Relaxed structures from a DFT study of the etch step (*O)3Si(CH3) + F(g) → (*O)3Si(CH2•) + HF(g) (F• taking H) on α-cristobalite SiO2(101) with 4.9 single silanols per nm²

They can include metastable forms and reference structures, such as a clean host or a free molecule. Learned potentials proposed many of the starting structures, and made any amorphous part.

A slab (CH17O63Si32, net moment 1 μB), relaxed in r2SCAN+rVV10 with the first 40 atoms held:
113
Lattice="12.8567 0 0 -2.0524 12.6918 0 0 0 25" pbc="T T F"
H 7.08 2.814 6
H 3.353 5.987 6
H -0.375 9.16 6
H 8.755 12.333 6
H 1.73 0.184 6.474
H 10.859 3.357 6.474
H 7.132 6.53 6.474
H 3.405 9.703 6.474
O 5.86 1.102 7.332
O 2.133 4.275 7.332
O 11.262 7.448 7.332
O 7.535 10.621 7.332
Si 6.589 2.542 7.355
Si 2.862 5.715 7.355
Si -0.866 8.888 7.355
Si 8.264 12.061 7.355
Si 2.254 0.294 7.843
O 9.266 0.518 7.774
Si 11.383 3.467 7.843
O 5.539 3.691 7.774
Si 7.656 6.64 7.843
O 1.812 6.864 7.774
Si 3.929 9.813 7.843
O 10.942 10.037 7.774
O 0 2.816 7.898
O 9.129 5.989 7.898
O 5.402 9.162 7.898
O 1.675 12.335 7.898
Si 5.232 0.017 8.345
O 2.383 1.84 8.29
Si 1.505 3.19 8.345
O 11.512 5.013 8.29
Si 10.634 6.363 8.345
O 7.785 8.186 8.29
Si 6.907 9.536 8.345
O 4.058 11.358 8.29
O 7.806 2.577 8.414
O 4.078 5.75 8.414
O 0.351 8.923 8.414
O 9.48 12.096 8.414
Si 10.775 11.237 8.849
Si 9.108 1.72 8.85
O 10.408 2.678 8.862
Si 5.378 4.891 8.853
O 6.679 5.848 8.863
Si 1.649 8.065 8.854
O 2.952 9.02 8.865
O -0.774 12.188 8.866
O 5.259 0.629 9.838
O 1.537 3.834 9.823
O 10.671 7.016 9.817
O 6.903 10.171 9.83
O 5.195 4.301 10.346
O 10.538 10.661 10.338
O 8.942 1.151 10.35
O 1.45 7.503 10.357
O 0.134 2.134 11.238
O 9.195 5.357 11.205
Si 4.625 0.404 11.301
Si 0.883 3.569 11.268
Si 9.993 6.764 11.252
O 5.469 8.543 11.306
Si 6.262 9.956 11.295
O 1.766 11.689 11.315
O 3.606 1.62 11.615
O -0.158 4.754 11.611
O 8.98 7.97 11.592
O 5.271 11.176 11.656
Si 9.436 1.388 11.875
Si 5.684 4.525 11.875
Si 1.931 7.679 11.894
Si 11.058 10.838 11.858
O -0.33 10.185 12.002
O 10.902 0.761 12.126
O 7.158 3.914 12.118
O 3.405 7.066 12.108
O 9.569 2.96 12.225
O 5.799 6.094 12.222
Si 8.701 4.313 12.348
O 2.031 9.236 12.327
O -1.646 12.396 12.258
O 5.782 0.434 12.425
Si 12.455 1.098 12.373
O 2.046 3.606 12.393
O 11.151 6.758 12.383
Si 4.944 7.455 12.392
O 7.453 9.964 12.391
Si 1.184 10.61 12.366
Si -0.392 5.888 12.745
O 8.376 0.655 12.839
Si 3.372 2.75 12.751
O 4.64 3.748 12.839
O 0.885 6.877 12.836
Si 8.753 9.08 12.751
O 10.038 10.062 12.845
Si 5.082 12.302 12.824
O -0.165 1.773 13.838
O 8.92 5.007 13.81
O 1.307 11.332 13.825
O 5.094 8.043 13.895
H 0.746 1.748 14.161
O 3.022 2.037 14.176
H 9.822 4.958 14.156
O -0.753 5.182 14.168
H 5.991 8.187 14.221
O 8.418 8.345 14.163
H 8.711 7.432 14.268
H 3.47 1.206 14.366
H -0.357 4.323 14.351
C 4.93 11.535 14.466
H 4.474 10.56 14.602
H 1.175 10.785 14.602
H 5.302 12.006 15.368

A slab (CH17O63Si32, net moment 1 μB), relaxed in r2SCAN+rVV10 with the first 40 atoms held:
113
Lattice="12.8567 0 0 -2.0524 12.6918 0 0 0 25" pbc="T T F"
H 7.08 2.814 6
H 3.353 5.987 6
H -0.375 9.16 6
H 8.755 12.333 6
H 1.73 0.184 6.474
H 10.859 3.357 6.474
H 7.132 6.53 6.474
H 3.405 9.703 6.474
O 5.86 1.102 7.332
O 2.133 4.275 7.332
O 11.262 7.448 7.332
O 7.535 10.621 7.332
Si 6.589 2.542 7.355
Si 2.862 5.715 7.355
Si -0.866 8.888 7.355
Si 8.264 12.061 7.355
Si 2.254 0.295 7.843
O 9.267 0.518 7.774
Si 11.383 3.467 7.843
O 5.539 3.691 7.774
Si 7.656 6.64 7.843
O 1.812 6.864 7.774
Si 3.929 9.813 7.843
O 10.941 10.037 7.774
O 0 2.816 7.898
O 9.129 5.989 7.898
O 5.402 9.162 7.898
O 1.675 12.335 7.898
Si 5.232 0.017 8.345
O 2.383 1.84 8.29
Si 1.505 3.19 8.345
O 11.512 5.013 8.29
Si 10.634 6.363 8.345
O 7.785 8.186 8.29
Si 6.907 9.536 8.345
O 4.058 11.358 8.29
O 7.806 2.577 8.414
O 4.078 5.75 8.414
O 0.351 8.923 8.414
O 9.481 12.096 8.414
Si 9.108 1.721 8.85
Si 10.776 11.238 8.849
O 10.408 2.678 8.862
Si 5.378 4.891 8.852
O 6.679 5.848 8.863
Si 1.649 8.065 8.855
O 2.952 9.02 8.865
O -0.773 12.187 8.866
O 5.258 0.629 9.837
O 1.537 3.834 9.822
O 10.673 7.015 9.817
O 6.902 10.169 9.831
O 5.194 4.3 10.345
O 10.537 10.664 10.339
O 8.942 1.153 10.35
O 1.45 7.506 10.359
O 0.132 2.131 11.233
O 9.188 5.358 11.2
Si 9.99 6.763 11.25
Si 4.621 0.402 11.298
Si 0.881 3.567 11.265
O 5.46 8.544 11.305
Si 6.258 9.954 11.295
O 1.763 11.686 11.311
O 3.601 1.617 11.612
O -0.162 4.752 11.605
O 8.978 7.971 11.586
O 5.27 11.177 11.656
Si 9.431 1.392 11.876
Si 5.679 4.524 11.875
Si 1.925 7.679 11.898
Si 11.052 10.84 11.861
O -0.335 10.189 12.007
O 10.897 0.766 12.131
O 7.153 3.916 12.123
O 3.398 7.068 12.116
O 9.564 2.964 12.228
O 5.791 6.094 12.221
Si 8.696 4.318 12.348
O 2.022 9.236 12.334
O -1.654 12.398 12.265
O 5.776 0.432 12.425
Si 12.451 1.103 12.372
O 2.042 3.605 12.391
O 11.146 6.754 12.383
Si 4.939 7.456 12.393
O 7.447 9.959 12.393
Si 1.18 10.612 12.366
Si 3.366 2.747 12.749
Si -0.397 5.882 12.742
O 8.37 0.66 12.838
O 4.634 3.745 12.837
O 0.877 6.874 12.835
Si 8.749 9.076 12.75
O 10.031 10.062 12.845
Si 5.078 12.304 12.823
O -0.167 1.788 13.834
O 8.918 5.018 13.806
O 1.307 11.344 13.822
O 5.097 8.045 13.896
H 9.822 4.973 14.149
H 0.746 1.767 14.155
O 3.016 2.029 14.171
O -0.756 5.166 14.162
H 5.996 8.185 14.217
O 8.418 8.333 14.159
H 3.444 1.183 14.345
H -0.391 4.288 14.319
H 8.697 7.414 14.25
C 4.927 11.536 14.464
H 4.513 10.542 14.597
H 1.185 10.801 14.603
H 5.257 12.029 15.372
